Relaxed point defects in Ta3AlC2 (P63/mmc)

Each is one defect in a periodic cell, named by the atoms that it adds and removes. Nearby atoms may have rearranged, and its site needn't be the most stable one. Unless it was free, the lattice is the bulk crystal's, which may come from another functional.

One interstitial Ne atom (Al18C36NeTa54), relaxed in r2SCAN with the lattice free:
109
Lattice="9.2878 0.0001 0 4.6439 -8.0436 0 0 0 -19.2481" pbc="T T T"
Ta 3.111 -5.367 -19.228
Ta 0.019 -0.012 -19.229
Ta 6.203 -0.012 -19.228
C 6.21 -7.159 -17.941
C 9.3 -7.159 -17.941
C 12.399 -7.159 -17.933
C 4.661 -4.476 -17.941
C 7.755 -4.478 -17.942
C 10.849 -4.476 -17.941
C 3.111 -1.797 -17.949
C 6.206 -1.8 -17.941
C 9.304 -1.8 -17.941
Ta 4.66 -6.265 -16.673
Ta 7.755 -6.265 -16.686
Ta 10.85 -6.265 -16.673
Ta 3.111 -3.583 -16.684
Ta 6.208 -3.585 -16.687
Ta 9.302 -3.585 -16.686
Ta 1.565 -0.904 -16.684
Ta 4.658 -0.904 -16.684
Ta 7.755 -0.905 -16.673
Al 3.111 -5.366 -14.463
Al 6.213 -5.368 -14.463
Al 9.296 -5.368 -14.463
Al 1.562 -2.691 -14.463
Al 4.66 -2.691 -14.463
Al 7.755 -2.698 -14.463
Al 0.02 -0.012 -14.463
Al 3.111 -0.008 -14.463
Al 6.202 -0.012 -14.463
Ta 4.66 -6.265 -12.253
Ta 10.85 -6.265 -12.253
Ta 7.755 -0.905 -12.253
Ta 7.755 -6.265 -12.24
Ta 3.111 -3.583 -12.242
Ta 6.208 -3.585 -12.24
Ta 9.302 -3.585 -12.24
Ta 1.565 -0.904 -12.242
Ta 4.658 -0.904 -12.242
C 6.21 -7.159 -10.985
C 9.3 -7.159 -10.985
C 12.399 -7.159 -10.993
C 4.661 -4.476 -10.985
C 7.755 -4.478 -10.984
C 10.849 -4.476 -10.985
C 3.111 -1.797 -10.977
C 6.206 -1.8 -10.985
C 9.304 -1.8 -10.985
Ta 3.111 -5.367 -9.698
Ta 6.206 -5.373 -9.671
Ta 9.305 -5.373 -9.671
Ta 1.567 -2.689 -9.67
Ta 4.656 -2.689 -9.67
Ta 7.755 -2.689 -9.671
Ta 0.019 -0.012 -9.697
Ta 3.111 -0.013 -9.67
Ta 6.203 -0.012 -9.698
C 4.657 -6.267 -8.386
C 7.755 -6.256 -8.363
C 10.853 -6.267 -8.386
C 3.111 -3.572 -8.358
C 6.215 -3.589 -8.362
C 9.295 -3.589 -8.363
C 1.574 -0.91 -8.359
C 4.648 -0.91 -8.358
C 7.755 -0.901 -8.386
Ta 12.399 -7.159 -7.219
Ta 6.207 -7.155 -7.111
Ta 9.304 -7.155 -7.111
Ta 4.663 -4.481 -7.11
Ta 7.755 -4.478 -7.068
Ta 10.847 -4.481 -7.111
Ta 6.211 -1.799 -7.11
Ta 9.299 -1.799 -7.111
Ta 3.111 -1.797 -7.022
Al 7.757 -7.867 -4.839
Ne 12.407 -7.164 -4.839
Al 6.151 -5.403 -4.839
Al 9.357 -5.403 -4.839
Al 3.111 -4.777 -4.839
Al 4.818 -2.782 -4.839
Al 10.691 -2.785 -4.839
Al 7.754 -2.626 -4.839
Al 0.537 -0.311 -4.839
Al 5.692 -0.306 -4.839
Ta 3.111 -1.797 -2.656
Ta 6.207 -7.155 -2.568
Ta 9.304 -7.155 -2.568
Ta 4.663 -4.481 -2.568
Ta 7.755 -4.478 -2.61
Ta 10.847 -4.481 -2.568
Ta 6.211 -1.799 -2.568
Ta 9.299 -1.799 -2.568
Ta 12.399 -7.159 -2.46
C 4.657 -6.267 -1.292
C 7.755 -6.256 -1.315
C 10.853 -6.267 -1.292
C 3.111 -3.572 -1.32
C 6.215 -3.589 -1.316
C 9.295 -3.589 -1.315
C 1.574 -0.91 -1.32
C 4.648 -0.91 -1.32
C 7.755 -0.901 -1.292
Ta 6.206 -5.373 -0.007
Ta 9.305 -5.373 -0.007
Ta 1.567 -2.689 -0.008
Ta 4.656 -2.689 -0.009
Ta 7.755 -2.689 -0.007
Ta 3.111 -0.013 -0.008
